Relaxed structures: Fm-3m KH(110) on P-1 Ca2V2O7(001)

4 cells of KH(110) on 2 of Ca2V2O7(001), with [1-12] along [010]; the film is strained by +3.8% and −1.7% in the plane and +0.3% along its normal. The learned potential PET-MAD placed the film on the substrate, for up to three pairs of terminations. DFT then relaxed up to 6 Å on each side of the interface, with the rest of the substrate held and the rest of the film rigid, and the same atoms of each slab alone.

The interface (24 Ca, 40 H, 40 K, 84 O and 24 V atoms), relaxed in r2SCAN+rVV10:
212
Lattice="0.8379 6.8643 0 -13.2973 0 0 0 0 50.4" pbc="T T F"
O -9.728 1.613 6.616
O -3.079 1.613 6.616
O -12.778 1.818 7.144
O -6.13 1.818 7.144
O -8.29 3.964 7.226
O -1.642 3.964 7.226
O -6.508 6.246 7.393
O 0.141 6.246 7.393
Ca -8.765 6.264 7.454
Ca -2.116 6.264 7.454
V -9.213 2.631 7.811
V -2.564 2.631 7.811
Ca -12.631 4.024 7.795
Ca -5.982 4.024 7.795
V -6.574 0.667 8.198
V 0.074 0.667 8.198
O -10.805 6.526 8.428
O -4.156 6.526 8.428
O -10.575 3.261 8.652
O -3.926 3.261 8.652
O -8.23 1.524 8.826
O -1.582 1.524 8.826
O -8.745 5.775 9.719
O -2.096 5.775 9.719
O -6.502 4.028 9.999
O 0.147 4.028 9.999
O -12.808 0.94 10.059
O -6.159 0.94 10.059
V -10.485 6.795 10.255
V -3.836 6.795 10.255
V -7.788 4.818 10.785
V -1.139 4.818 10.785
Ca -11.117 3.286 10.947
Ca -4.468 3.286 10.947
O -10.358 1.102 10.965
O -3.709 1.102 10.965
Ca -8.092 1.323 11.323
Ca -1.443 1.323 11.323
O -10.956 5.623 11.325
O -4.308 5.623 11.325
O -8.752 3.616 11.561
O -2.103 3.616 11.561
O -7.152 5.851 11.952
O -0.503 5.851 11.952
O -12.94 1.449 12.922
O -6.291 1.449 12.922
O -11.358 3.68 13.321
O -4.709 3.68 13.321
O -9.168 1.684 13.508
O -2.519 1.684 13.508
Ca -11.994 5.969 13.506
Ca -5.345 5.969 13.506
Ca -8.96 4.003 13.921
Ca -2.311 4.003 13.921
O -9.738 6.172 13.921
O -3.09 6.172 13.921
V -12.315 2.476 14.117
V -5.667 2.476 14.117
V -9.658 0.539 14.606
V -3.009 0.539 14.606
O -7.284 6.369 14.757
O -0.635 6.369 14.757
O -6.95 3.243 14.934
O -0.302 3.243 14.934
O -11.319 1.535 15.191
O -4.67 1.535 15.191
O -11.851 5.657 15.964
O -5.202 5.657 15.964
O -9.571 3.948 16.22
O -2.922 3.948 16.22
O -9.238 0.823 16.398
O -2.589 0.823 16.398
V -6.864 6.652 16.548
V -0.215 6.652 16.548
V -10.855 4.715 17.037
V -4.206 4.715 17.037
O -6.783 1.019 17.234
O -0.134 1.019 17.234
Ca -7.561 3.188 17.233
Ca -0.913 3.188 17.233
Ca -11.176 1.222 17.648
Ca -4.528 1.222 17.648
O -7.354 5.507 17.646
O -0.705 5.507 17.646
O -11.812 3.511 17.833
O -5.163 3.511 17.833
O -10.23 5.742 18.232
O -3.582 5.742 18.232
O -9.37 1.34 19.202
O -2.721 1.34 19.202
O -7.792 3.588 19.575
O -1.133 3.565 19.621
O -12.245 1.571 19.824
O -5.544 1.568 19.797
Ca -8.451 5.87 19.811
Ca -1.766 5.864 19.78
Ca -12.026 3.898 20.212
Ca -5.402 3.949 20.178
O -6.195 6.112 20.16
O 0.504 6.071 20.185
V -8.736 2.383 20.374
V -2.099 2.353 20.391
V -12.734 0.424 20.909
V -6.032 0.399 20.856
O -3.744 6.161 21.023
O -10.381 6.286 21.114
O -3.417 3.096 21.162
O -10.003 3.151 21.206
O -7.71 1.467 21.429
O -1.144 1.369 21.462
O -1.644 5.568 22.212
O -8.333 5.662 22.262
O -12.605 3.896 22.505
O -6.057 4.006 22.46
O -5.597 0.701 22.647
O -12.342 0.725 22.745
V -3.279 6.387 22.859
V -9.921 6.646 22.915
V -0.753 4.425 23.246
Ca -4.145 2.917 23.343
V -7.292 4.779 23.361
Ca -10.55 3.251 23.541
O -9.821 1.028 23.584
Ca -7.466 1.425 23.709
O -3.349 0.72 23.795
Ca -1.081 0.823 23.843
O -1.712 3.105 23.761
O -3.802 5.219 23.876
O -8.26 3.561 24.079
O -10.324 5.578 24.115
O -6.749 5.935 24.488
O -0.373 5.353 24.577
H -5.697 2.415 24.904
H -10.847 2.807 25.845
K -5.223 0.14 26.008
K -9.564 0.081 26.072
H -0.636 0.979 26.07
K -1.912 3.395 26.358
K -11.893 5.303 26.354
K -5.624 3.806 27.192
H -3.459 5.094 27.276
H -7.538 1.116 27.577
H -3.829 1.975 27.87
K -8.992 3.398 27.906
K -12.333 1.757 28.071
H -10.048 5.993 28.098
H -0.175 4.217 28.199
K -1.597 6.644 28.18
H -7.02 4.168 29.696
K -5.574 1.39 29.895
H -10.453 2.494 29.94
K -2.303 3.494 29.884
K -8.216 6.796 29.946
H -0.644 0.764 29.98
K -11.818 5.096 30.119
H -3.334 5.994 30.275
H -7.336 0.787 31.96
K -12.218 1.645 31.96
H -3.803 2.504 31.96
K -8.684 3.362 31.96
H -0.269 4.22 31.96
K -5.151 5.078 31.96
H -10.032 5.936 31.96
K -1.617 6.794 31.96
H -0.688 0.787 33.954
K -5.57 1.645 33.954
H -10.451 2.504 33.954
K -2.036 3.362 33.954
H -6.917 4.22 33.954
K -11.799 5.078 33.954
H -3.384 5.936 33.954
K -8.265 6.794 33.954
H -7.336 0.787 35.948
K -12.218 1.645 35.948
H -3.803 2.504 35.948
K -8.684 3.362 35.948
H -0.269 4.22 35.948
K -5.151 5.078 35.948
H -10.032 5.936 35.948
K -1.617 6.794 35.948
H -0.688 0.787 37.942
K -5.57 1.645 37.942
H -10.451 2.504 37.942
K -2.036 3.362 37.942
H -6.917 4.22 37.942
K -11.799 5.078 37.942
H -3.384 5.936 37.942
K -8.265 6.794 37.942
H -7.337 0.793 39.875
K -12.228 1.645 39.924
H -3.803 2.509 39.875
K -8.694 3.361 39.924
H -0.269 4.225 39.875
K -5.16 5.077 39.924
H -10.033 5.941 39.875
K -1.626 6.793 39.924
K -5.563 1.65 41.914
K -2.029 3.366 41.914
K -11.792 5.082 41.914
K -8.258 6.798 41.914
H -0.693 0.789 41.99
H -10.456 2.505 41.99
H -6.923 4.221 41.99
H -3.389 5.937 41.99
H -7.33 0.797 43.743
H -3.796 2.514 43.743
H -0.263 4.23 43.743
H -10.026 5.946 43.743
K -12.222 1.643 43.842
K -8.689 3.359 43.842
K -5.155 5.075 43.842
K -1.621 6.792 43.842

The strained slab of Fm-3m KH(110) alone (40 H and 40 K atoms), relaxed in r2SCAN+rVV10:
80
Lattice="0.8379 6.8643 0 -13.2973 0 0 0 0 32" pbc="T T F"
K -5.569 1.64 7.125
K -2.04 3.367 7.131
K -11.806 5.086 7.132
K -8.268 6.792 7.129
H -0.698 0.81 7.215
H -10.441 2.519 7.206
H -6.917 4.224 7.215
H -3.375 5.95 7.211
H -7.339 0.788 8.969
K -12.213 1.655 9.026
H -3.81 2.507 8.978
K -8.679 3.36 9.026
H -0.27 4.231 8.976
K -5.139 5.078 9.026
H -10.04 5.937 8.978
K -1.612 6.798 9.03
K -5.572 1.66 11.026
K -2.026 3.358 11.025
K -11.793 5.084 11.03
K -8.256 6.787 11.02
H -0.683 0.794 11.064
H -10.445 2.508 11.061
H -6.913 4.22 11.065
H -3.38 5.944 11.065
H -7.329 0.788 12.993
K -12.211 1.646 12.993
H -3.796 2.504 12.993
K -8.677 3.362 12.993
H -0.262 4.22 12.993
K -5.143 5.078 12.993
H -10.025 5.936 12.993
K -1.61 6.794 12.993
H -0.681 0.788 14.987
K -5.562 1.646 14.987
H -10.444 2.504 14.987
K -2.029 3.362 14.987
H -6.91 4.22 14.987
K -11.792 5.078 14.987
H -3.377 5.936 14.987
K -8.258 6.794 14.987
H -7.329 0.788 16.981
K -12.211 1.646 16.981
H -3.796 2.504 16.981
K -8.677 3.362 16.981
H -0.262 4.22 16.981
K -5.143 5.078 16.981
H -10.025 5.936 16.981
K -1.61 6.794 16.981
H -0.681 0.788 18.975
K -5.562 1.646 18.975
H -10.444 2.504 18.975
K -2.029 3.362 18.975
H -6.91 4.22 18.975
K -11.792 5.078 18.975
H -3.377 5.936 18.975
K -8.258 6.794 18.975
H -7.33 0.793 20.907
H -3.796 2.509 20.907
H -0.262 4.225 20.907
H -10.026 5.941 20.907
K -12.22 1.645 20.957
K -8.687 3.361 20.957
K -5.153 5.077 20.957
K -1.619 6.794 20.957
K -5.555 1.65 22.947
K -2.022 3.366 22.947
K -11.785 5.082 22.947
K -8.251 6.798 22.947
H -0.686 0.789 23.023
H -10.449 2.505 23.023
H -6.915 4.221 23.023
H -3.382 5.937 23.023
H -7.323 0.797 24.776
H -3.789 2.514 24.776
H -0.256 4.23 24.776
H -10.019 5.946 24.776
K -12.215 1.643 24.875
K -8.682 3.359 24.875
K -5.148 5.075 24.875
K -1.614 6.792 24.875

The interface (24 Ca, 40 H, 40 K, 84 O and 24 V atoms), relaxed in r2SCAN+rVV10:
212
Lattice="0.8379 6.8643 0 -13.2973 0 0 0 0 51.2" pbc="T T F"
O -11.96 0.09 6.515
O -5.311 0.09 6.515
O -8.718 5.498 7.197
O -2.069 5.498 7.197
V -10.088 6.657 7.702
V -3.44 6.657 7.702
O -6.635 3.547 7.956
O 0.013 3.547 7.956
O -10.235 1.297 8.265
O -3.586 1.297 8.265
V -7.761 4.713 8.433
V -1.112 4.713 8.433
Ca -11.115 3.4 8.694
Ca -4.466 3.4 8.694
O -10.918 5.762 8.901
O -4.27 5.762 8.901
Ca -8.079 1.491 9.009
Ca -1.43 1.491 9.009
O -8.847 3.724 9.336
O -2.198 3.724 9.336
O -7.106 5.923 9.425
O -0.458 5.923 9.425
O -12.881 1.528 10.483
O -6.232 1.528 10.483
O -11.351 3.742 11.007
O -4.702 3.742 11.007
Ca -11.961 6.041 10.999
Ca -5.312 6.041 10.999
O -9.16 1.696 11.106
O -2.511 1.696 11.106
O -9.728 6.208 11.539
O -3.08 6.208 11.539
Ca -8.978 4.03 11.615
Ca -2.329 4.03 11.615
V -12.299 2.507 11.745
V -5.65 2.507 11.745
V -9.634 0.553 12.207
V -2.985 0.553 12.207
O -7.266 6.394 12.351
O -0.617 6.394 12.351
O -6.95 3.243 12.546
O -0.302 3.243 12.546
O -11.319 1.535 12.803
O -4.67 1.535 12.803
O -11.851 5.657 13.576
O -5.202 5.657 13.576
O -9.571 3.948 13.832
O -2.922 3.948 13.832
O -9.238 0.823 14.01
O -2.589 0.823 14.01
V -6.864 6.652 14.161
V -0.215 6.652 14.161
V -10.855 4.715 14.649
V -4.206 4.715 14.649
O -6.783 1.019 14.846
O -0.134 1.019 14.846
Ca -7.561 3.188 14.845
Ca -0.913 3.188 14.845
Ca -11.176 1.222 15.26
Ca -4.528 1.222 15.26
O -7.354 5.507 15.259
O -0.705 5.507 15.259
O -11.812 3.511 15.445
O -5.163 3.511 15.445
O -10.23 5.742 15.844
O -3.582 5.742 15.844
O -9.37 1.34 16.815
O -2.721 1.34 16.815
O -7.788 3.571 17.214
O -1.139 3.571 17.214
O -12.246 1.575 17.4
O -5.598 1.575 17.4
Ca -8.424 5.86 17.399
Ca -1.775 5.86 17.399
Ca -12.038 3.894 17.814
Ca -5.39 3.894 17.814
O -6.168 6.063 17.813
O 0.481 6.063 17.813
V -8.745 2.367 18.01
V -2.096 2.367 18.01
V -12.736 0.43 18.498
V -6.087 0.43 18.498
O -10.362 6.26 18.649
O -3.713 6.26 18.649
O -10.029 3.134 18.827
O -3.38 3.134 18.827
O -7.749 1.426 19.083
O -1.1 1.426 19.083
O -8.281 5.548 19.856
O -1.632 5.548 19.856
O -12.642 3.864 20.073
O -6.019 3.865 20.118
O -12.316 0.715 20.279
O -5.721 0.652 20.308
V -9.938 6.511 20.436
V -3.342 6.539 20.459
V -0.68 4.531 20.862
V -7.297 4.599 20.97
O -3.256 0.914 21.085
Ca -10.637 3.017 21.054
Ca -4.062 3.069 21.109
O -9.891 0.847 21.215
Ca -1.041 0.99 21.491
O -1.646 3.259 21.514
O -10.519 5.352 21.457
O -3.7 5.406 21.614
Ca -7.617 1.064 21.66
O -8.253 3.372 21.723
O -0.186 5.464 22.207
O -6.646 5.58 22.187
O -5.717 1.207 23.022
O -12.561 1.26 22.955
O -10.861 3.385 23.365
O -4.066 3.512 23.449
Ca -11.573 5.692 23.536
Ca -1.813 3.751 23.726
O -2.042 1.365 23.808
O -8.487 1.279 23.906
Ca -4.715 5.821 23.857
O -9.326 5.8 23.96
V -11.955 2.306 24.123
V -5.164 2.349 24.18
Ca -8.559 3.65 24.171
O -2.435 5.758 24.678
V -9.571 0.304 24.77
O -6.406 3.319 24.804
O 0.151 3.293 24.768
V -2.169 0.177 24.981
O -11.042 1.275 25.231
O 0.181 6.349 25.17
O -4.454 1.515 25.447
H -5.112 5.843 26.238
O -8.084 6.668 26.19
H -9.06 3.643 26.461
H -2.279 0.738 26.574
K -7.132 1.542 26.778
K -4.035 3.591 26.988
K -0.104 4.487 27.12
K -10.475 6.854 27.449
H -12.449 2.248 27.671
K -7.237 5.112 28.239
K -3.547 6.795 28.556
H -5.648 2.455 28.779
H -2.224 4.148 28.8
K -10.45 3.133 28.906
H -9.27 0.634 29.079
K -0.923 1.404 29.105
H -12.053 5.698 29.098
H -5.284 5.848 30.579
H -2.773 0.655 30.813
K -7.476 1.519 30.815
K -4.071 3.315 30.836
H -8.82 4.1 30.828
K -0.48 4.862 30.906
H -12.432 2.319 30.991
K -10.188 6.622 30.973
H -9.31 0.65 32.835
K -0.895 1.508 32.835
H -5.777 2.366 32.835
K -10.658 3.224 32.835
H -2.243 4.082 32.835
K -7.124 4.94 32.835
H -12.006 5.798 32.835
K -3.591 6.657 32.835
H -2.662 0.65 34.829
K -7.543 1.508 34.829
H -12.425 2.366 34.829
K -4.01 3.224 34.829
H -8.891 4.082 34.829
K -0.476 4.94 34.829
H -5.358 5.798 34.829
K -10.239 6.657 34.829
H -9.31 0.65 36.823
K -0.895 1.508 36.823
H -5.777 2.366 36.823
K -10.658 3.224 36.823
H -2.243 4.082 36.823
K -7.124 4.94 36.823
H -12.006 5.798 36.823
K -3.591 6.657 36.823
H -2.662 0.65 38.817
K -7.543 1.508 38.817
H -12.425 2.366 38.817
K -4.01 3.224 38.817
H -8.891 4.082 38.817
K -0.476 4.94 38.817
H -5.358 5.798 38.817
K -10.239 6.657 38.817
H -9.311 0.656 40.75
H -5.777 2.372 40.75
H -2.243 4.088 40.75
H -12.007 5.804 40.75
K -0.904 1.508 40.799
K -10.668 3.224 40.799
K -7.134 4.94 40.799
K -3.6 6.656 40.799
K -7.537 1.513 42.789
K -4.003 3.229 42.789
K -0.469 4.945 42.789
K -10.232 6.661 42.789
H -2.667 0.652 42.865
H -12.43 2.368 42.865
H -8.896 4.084 42.865
H -5.363 5.8 42.865
H -9.304 0.66 44.618
H -5.77 2.376 44.618
H -2.237 4.092 44.618
H -12 5.808 44.618
K -0.899 1.506 44.717
K -10.663 3.222 44.717
K -7.129 4.938 44.717
K -3.595 6.654 44.717
